Relaxed structures from a DFT study of cyclo[CH(SiCl)CHCHCHCH] adsorbed on Si-terminated hexagonal MoSi2(10-11)

They can include metastable forms and reference structures, such as a clean host or a free molecule. Learned potentials proposed many of the starting structures, and made any amorphous part.

A slab (C5ClH5Mo18Si43), relaxed in rev-vdW-DF2 with the first 27 atoms held:
72
Lattice="10.3614 0 0 -1.1248 10.3002 0 0 0 22.5" pbc="T T F"
Si 4.466 0.665 6
Si 9.451 2.389 6.018
Si 7.545 4.098 6
Si 2.169 5.822 6.018
Si 0.262 7.532 6
Si 5.248 9.255 6.018
Si 1.502 1.751 6.596
Si 4.58 5.184 6.596
Si 7.659 8.617 6.596
Si 7.383 1.099 7.139
Mo 5.476 2.832 7.148
Si 0.1 4.532 7.139
Mo 8.555 6.265 7.148
Si 3.179 7.965 7.139
Mo 1.273 9.699 7.148
Mo 9.818 0.487 7.717
Mo 2.536 3.92 7.717
Mo 5.614 7.354 7.717
Si 3.408 1.566 8.296
Mo 8.417 3.292 8.287
Si 6.487 4.999 8.296
Mo 1.134 6.726 8.287
Si -0.796 8.433 8.296
Mo 4.213 10.159 8.287
Si 0.491 2.657 8.839
Si 3.57 6.09 8.839
Si 6.649 9.524 8.839
Si 1.392 0.37 9.381
Si 6.389 2.092 9.405
Si 4.449 3.795 9.351
Si 9.437 5.551 9.417
Si 7.542 7.239 9.381
Si 2.156 8.956 9.42
Si 8.79 1.458 10.04
Si 1.471 4.909 10.063
Si 4.567 8.323 10.076
Si 4.299 0.813 10.513
Mo 5.421 5.95 10.529
Mo 8.501 9.418 10.482
Mo 2.352 2.54 10.579
Si 7.343 4.271 10.603
Si 0.072 7.698 10.588
Mo 9.745 3.633 11.12
Mo 6.714 0.173 11.153
Mo 2.495 7.059 11.183
Mo 5.286 3.019 11.618
Mo 8.341 6.495 11.612
Mo 1.072 9.909 11.611
Si 0.283 1.249 11.838
Si 3.374 4.694 11.797
Si 6.48 8.155 11.85
Si 7.718 2.333 12.165
Si 0.355 5.822 12.248
Si 3.462 9.325 12.237
Si 1.319 3.58 12.748
Si 3.427 1.6 12.81
Si 4.492 6.941 12.814
Si 9.391 8.609 12.827
Si 8.771 0.002 12.857
Si 6.329 5.383 12.928
Si 5.53 3.316 14.016
C 2.976 2.202 14.615
C 1.689 3.083 14.579
H 0.8 2.573 14.986
H 2.801 1.286 15.201
Cl 7.251 2.752 15.167
C 4.079 3.081 15.28
C 2.069 4.322 15.328
H 1.365 5.138 15.505
C 3.363 4.329 15.687
H 4.556 2.577 16.139
H 3.86 5.147 16.211

A slab (C5ClH5Mo18Si43), relaxed in rev-vdW-DF2 with the first 27 atoms held:
72
Lattice="10.3614 0 0 -1.1248 10.3002 0 0 0 22.5" pbc="T T F"
Si 4.466 0.665 6
Si 9.451 2.389 6.018
Si 7.545 4.098 6
Si 2.169 5.822 6.018
Si 0.262 7.532 6
Si 5.248 9.255 6.018
Si 1.502 1.751 6.596
Si 4.58 5.184 6.596
Si 7.659 8.617 6.596
Si 7.383 1.099 7.139
Mo 5.476 2.832 7.148
Si 0.1 4.532 7.139
Mo 8.555 6.265 7.148
Si 3.179 7.965 7.139
Mo 1.273 9.699 7.148
Mo 9.818 0.487 7.717
Mo 2.536 3.92 7.717
Mo 5.614 7.354 7.717
Si 3.408 1.566 8.296
Mo 8.417 3.292 8.287
Si 6.487 4.999 8.296
Mo 1.134 6.726 8.287
Si -0.796 8.433 8.296
Mo 4.213 10.159 8.287
Si 0.491 2.657 8.839
Si 3.57 6.09 8.839
Si 6.649 9.524 8.839
Si 4.461 3.823 9.349
Si 1.389 0.372 9.377
Si 6.373 2.068 9.407
Si 9.438 5.532 9.421
Si 7.541 7.232 9.377
Si 2.162 8.979 9.411
Si 8.778 1.471 10.06
Si 1.477 4.901 10.065
Si 4.558 8.34 10.066
Mo 2.374 2.552 10.507
Si 7.36 4.244 10.543
Mo 8.495 9.421 10.49
Si 4.267 0.822 10.599
Mo 5.403 5.974 10.578
Si 0.05 7.7 10.566
Mo 2.449 7.074 11.142
Mo 6.703 0.177 11.154
Mo 9.789 3.612 11.166
Mo 5.291 3.03 11.608
Mo 8.331 6.461 11.612
Mo 1.042 9.9 11.609
Si 3.367 4.709 11.798
Si 6.498 8.154 11.836
Si 0.275 1.25 11.852
Si 7.707 2.368 12.21
Si 0.369 5.874 12.226
Si 3.433 9.249 12.234
Si 4.42 7.036 12.748
Si 1.441 3.527 12.796
Si 6.455 5.046 12.811
Si 9.371 8.581 12.827
Si 8.748 0.028 12.867
Si 2.895 1.629 12.94
Si 4.898 2.596 13.987
C 5.736 5.32 14.62
C 4.705 6.487 14.583
H 5.072 7.395 15.095
Cl 5.642 0.989 15.152
C 4.971 4.097 15.22
C 3.474 5.928 15.217
H 6.597 5.58 15.254
H 2.562 6.515 15.346
C 3.624 4.642 15.573
H 2.852 4.033 16.047
H 5.495 3.683 16.1

A slab (C5ClH5Mo18Si43), relaxed in rev-vdW-DF2 with the first 27 atoms held:
72
Lattice="10.3614 0 0 -1.1248 10.3002 0 0 0 22.5" pbc="T T F"
Si 4.466 0.665 6
Si 9.451 2.389 6.018
Si 7.545 4.098 6
Si 2.169 5.822 6.018
Si 0.262 7.532 6
Si 5.248 9.255 6.018
Si 1.502 1.751 6.596
Si 4.58 5.184 6.596
Si 7.659 8.617 6.596
Si 7.383 1.099 7.139
Mo 5.476 2.832 7.148
Si 0.1 4.532 7.139
Mo 8.555 6.265 7.148
Si 3.179 7.965 7.139
Mo 1.273 9.699 7.148
Mo 9.818 0.487 7.717
Mo 2.536 3.92 7.717
Mo 5.614 7.354 7.717
Si 3.408 1.566 8.296
Mo 8.417 3.292 8.287
Si 6.487 4.999 8.296
Mo 1.134 6.726 8.287
Si -0.796 8.433 8.296
Mo 4.213 10.159 8.287
Si 0.491 2.657 8.839
Si 3.57 6.09 8.839
Si 6.649 9.524 8.839
Si 1.386 0.373 9.375
Si 6.364 2.083 9.43
Si 4.455 3.814 9.36
Si 9.438 5.53 9.419
Si 7.544 7.23 9.37
Si 2.163 8.976 9.416
Si 8.766 1.482 10.097
Si 1.476 4.904 10.068
Si 4.566 8.337 10.066
Mo 2.345 2.551 10.479
Mo 8.501 9.424 10.479
Si 4.276 0.822 10.579
Si 7.368 4.176 10.583
Mo 5.41 5.97 10.559
Si 0.072 7.712 10.567
Mo 2.473 7.072 11.149
Mo 6.71 0.165 11.162
Mo 9.813 3.638 11.181
Mo 5.256 3.022 11.625
Mo 8.361 6.471 11.59
Mo 1.069 9.914 11.608
Si 0.307 1.257 11.839
Si 3.353 4.692 11.803
Si 6.5 8.144 11.838
Si 0.398 5.871 12.215
Si 3.466 9.254 12.232
Si 7.768 2.356 12.467
Si 6.48 5.113 12.702
Si 3.152 1.711 12.821
Si 1.499 3.449 12.831
Si 4.423 6.973 12.76
Si 9.406 8.589 12.807
Si 7.64 10.293 12.851
Si 5.862 2.63 13.983
C 6.043 5.428 14.561
C 4.777 6.338 14.574
H 6.913 5.907 15.03
Cl 5.752 0.902 15.199
C 5.657 4.093 15.244
C 3.721 5.456 15.162
H 4.92 7.261 15.167
H 2.686 5.781 15.279
C 4.202 4.264 15.558
H 3.607 3.48 16.03
H 6.264 3.857 16.135

A slab (C5ClH5Mo18Si43), relaxed in rev-vdW-DF2 with the first 27 atoms held:
72
Lattice="10.3614 0 0 -1.1248 10.3002 0 0 0 22.5" pbc="T T F"
Si 4.466 0.665 6
Si 9.451 2.389 6.018
Si 7.545 4.098 6
Si 2.169 5.822 6.018
Si 0.262 7.532 6
Si 5.248 9.255 6.018
Si 1.502 1.751 6.596
Si 4.58 5.184 6.596
Si 7.659 8.617 6.596
Si 7.383 1.099 7.139
Mo 5.476 2.832 7.148
Si 0.1 4.532 7.139
Mo 8.555 6.265 7.148
Si 3.179 7.965 7.139
Mo 1.273 9.699 7.148
Mo 9.818 0.487 7.717
Mo 2.536 3.92 7.717
Mo 5.614 7.354 7.717
Si 3.408 1.566 8.296
Mo 8.417 3.292 8.287
Si 6.487 4.999 8.296
Mo 1.134 6.726 8.287
Si -0.796 8.433 8.296
Mo 4.213 10.159 8.287
Si 0.491 2.657 8.839
Si 3.57 6.09 8.839
Si 6.649 9.524 8.839
Si 1.386 0.355 9.389
Si 6.37 2.104 9.416
Si 4.466 3.8 9.388
Si 9.45 5.527 9.422
Si 7.544 7.235 9.367
Si 2.167 8.973 9.446
Si 8.801 1.482 10.066
Si 1.503 4.882 10.053
Si 4.57 8.34 10.058
Mo 2.349 2.523 10.484
Si 7.371 4.251 10.528
Mo 8.53 9.421 10.482
Si 4.29 0.817 10.584
Mo 5.381 5.978 10.559
Si 0.035 7.673 10.556
Mo 6.766 0.215 11.111
Mo 9.8 3.616 11.194
Mo 2.448 7.053 11.168
Mo 5.267 3.034 11.629
Mo 8.326 6.481 11.594
Mo 1.118 9.875 11.685
Si 0.357 1.257 11.829
Si 6.412 8.138 11.827
Si 3.346 4.674 11.853
Si 7.686 2.42 12.219
Si 0.335 5.771 12.261
Si 3.681 9.558 12.466
Si 6.52 5.009 12.744
Si 4.4 7.014 12.737
Si 8.808 0.069 12.818
Si 3.186 1.734 12.825
Si 1.5 3.432 12.844
Si 9.233 8.553 12.829
Si 1.702 7.996 13.352
C 3.774 9.499 14.489
Cl 0.574 6.273 14.589
C 4.182 7.161 14.684
H 4.387 0.118 14.806
C 3.016 8.194 14.758
C 5.128 9.268 15.046
H 3.982 6.192 15.162
C 5.363 7.943 15.173
H 5.845 10.065 15.244
H 6.306 7.484 15.473
H 2.552 8.177 15.761

A slab (C5ClH5Mo18Si43), relaxed in rev-vdW-DF2 with the first 27 atoms held:
72
Lattice="10.3614 0 0 -1.1248 10.3002 0 0 0 22.5" pbc="T T F"
Si 4.466 0.665 6
Si 9.451 2.389 6.018
Si 7.545 4.098 6
Si 2.169 5.822 6.018
Si 0.262 7.532 6
Si 5.248 9.255 6.018
Si 1.502 1.751 6.596
Si 4.58 5.184 6.596
Si 7.659 8.617 6.596
Si 7.383 1.099 7.139
Mo 5.476 2.832 7.148
Si 0.1 4.532 7.139
Mo 8.555 6.265 7.148
Si 3.179 7.965 7.139
Mo 1.273 9.699 7.148
Mo 9.818 0.487 7.717
Mo 2.536 3.92 7.717
Mo 5.614 7.354 7.717
Si 3.408 1.566 8.296
Mo 8.417 3.292 8.287
Si 6.487 4.999 8.296
Mo 1.134 6.726 8.287
Si -0.796 8.433 8.296
Mo 4.213 10.159 8.287
Si 0.491 2.657 8.839
Si 3.57 6.09 8.839
Si 6.649 9.524 8.839
Si 1.376 0.373 9.343
Si 6.351 2.103 9.419
Si 4.47 3.8 9.373
Si 9.452 5.535 9.421
Si 7.556 7.232 9.367
Si 2.168 8.962 9.422
Si 8.755 1.474 10.06
Si 1.497 4.895 10.079
Si 4.558 8.344 10.072
Mo 2.354 2.518 10.512
Mo 5.428 5.993 10.485
Mo 8.511 9.418 10.482
Si 7.349 4.271 10.591
Si 0.085 7.701 10.576
Si 4.269 0.788 10.656
Mo 6.729 0.19 11.13
Mo 9.781 3.64 11.18
Mo 2.522 7.035 11.184
Mo 5.276 3.038 11.605
Mo 8.343 6.479 11.621
Mo 1.005 9.932 11.623
Si 6.475 8.16 11.749
Si 0.254 1.29 11.794
Si 3.407 4.696 11.861
Si 7.668 2.405 12.223
Si 0.404 5.864 12.241
Si 3.373 9.207 12.324
Si 8.754 0.047 12.81
Si 1.421 3.493 12.806
Si 6.318 5.116 12.841
Si 4.532 6.821 12.837
Si 9.252 8.567 12.835
Si 3.245 1.926 12.901
Si 1.123 10.148 14.037
C 3.836 9.243 14.226
H 4.57 10.039 14.401
C 4.394 7.828 14.534
H 5.387 7.807 15.011
C 2.558 9.408 15.082
C 3.314 7.184 15.339
Cl 0.937 0.563 15.519
C 2.305 8.029 15.616
H 3.358 6.139 15.654
H 2.693 10.129 15.91
H 1.424 7.774 16.208
